Relaxed surfaces of TeCo2Se5Fe4 (P-6m2)

Miller indices refer to the conventional cell with roughly a = 3.8 Å, c = 16.9 Å. A slab's termination, or an adsorbate's site, needn't be the most stable one. Unless it was free, the lattice is the bulk crystal's, which may come from another functional.

A (10-13) slab (8 Co, 16 Fe, 20 Se and 4 Te atoms, net moment 0.2 μB), relaxed in r2SCAN with the first 21 atoms held:
48
Lattice="3.8258 0 0 -1.9129 19.1194 0 0 0 25.7178" pbc="T T F"
Se 0 17.567 11.097
Te 0 4.784 11.152
Se 1.913 11.092 11.161
Co 1.913 6.591 11.347
Fe 0 0.188 11.392
Fe 0 12.821 11.447
Se 1.913 1.979 11.581
Se 1.913 14.644 11.631
Se 0 8.19 11.683
Fe 1.913 17.069 12.777
Co 1.913 4.17 12.862
Fe 0 10.596 12.855
Se 0 0.242 13.963
Te 1.913 6.578 14.018
Se 0 12.886 14.027
Co 0 8.385 14.213
Fe 1.913 1.982 14.258
Fe 1.913 14.615 14.314
Se 0 3.773 14.447
Se 1.913 9.984 14.549
Se 0 16.438 14.497
Te 1.913 3.565 7.75
Se 1.913 15.959 8.078
Se 0 9.597 8.209
Se 0 0.409 8.303
Fe 0 17.394 8.587
Co 0 5.111 8.67
Fe 1.913 11.218 8.737
Se 1.913 6.571 8.831
Se 0 12.911 8.757
Co 0 2.642 9.223
Co 1.913 0.543 9.689
Fe 1.913 8.849 9.841
Fe 0 15.139 9.771
Fe 1.913 0.05 15.837
Co 0 6.189 15.783
Fe 1.913 12.543 15.884
Fe 0 1.878 16.138
Fe 0 14.524 16.132
Co 1.913 10.279 16.881
Fe 0 4.161 17.037
Fe 0 16.875 16.955
Te 0 8.556 17.136
Se 1.913 2.185 17.528
Se 1.913 5.683 17.469
Se 0 11.704 17.461
Se 1.913 14.74 17.494
Se 1.913 18.343 17.476

A (10-13) slab (8 Co, 16 Fe, 20 Se and 4 Te atoms, net moment 0.4 μB), relaxed in r2SCAN with the first 24 atoms held:
48
Lattice="3.8258 0 0 -1.9129 19.1194 0 0 0 24.6303" pbc="T T F"
Fe 0 18.863 9.996
Co 0 5.964 10.081
Fe 1.913 12.39 10.074
Se 1.913 2.036 11.182
Te 0 8.372 11.237
Se 1.913 14.68 11.246
Co 1.913 10.179 11.432
Fe 0 3.776 11.477
Fe 0 16.409 11.532
Se 1.913 5.567 11.666
Se 1.913 18.232 11.716
Se 0 11.778 11.768
Fe 0 1.538 12.862
Co 1.913 7.758 12.947
Fe 0 14.184 12.94
Se 0 3.83 14.048
Te 1.913 10.166 14.103
Se 0 16.474 14.112
Fe 1.913 5.57 14.343
Co 0 11.973 14.298
Fe 1.913 18.203 14.399
Se 0 7.361 14.532
Se 1.913 0.906 14.582
Se 1.913 13.572 14.634
Se 1.913 9.544 8.013
Te 1.913 6.392 8.093
Se 0 0.032 8.249
Se 0 3.516 8.222
Se 0 16.071 8.164
Se 0 12.626 8.316
Co 0 8.105 8.58
Fe 1.913 1.745 8.654
Fe 1.913 14.394 8.724
Fe 0 10.408 9.404
Fe 1.913 16.838 9.482
Co 1.913 4.107 9.589
Co 0 9.51 15.875
Fe 1.913 3.136 16.024
Fe 1.913 15.884 16.011
Se 1.913 5.516 16.925
Fe 1.913 0.743 17.003
Fe 0 7.241 16.953
Co 1.913 13.655 17
Se 1.913 18.152 17.005
Te 0 11.912 17.195
Se 1.913 8.902 17.471
Se 0 2.38 17.578
Se 0 15.057 17.594
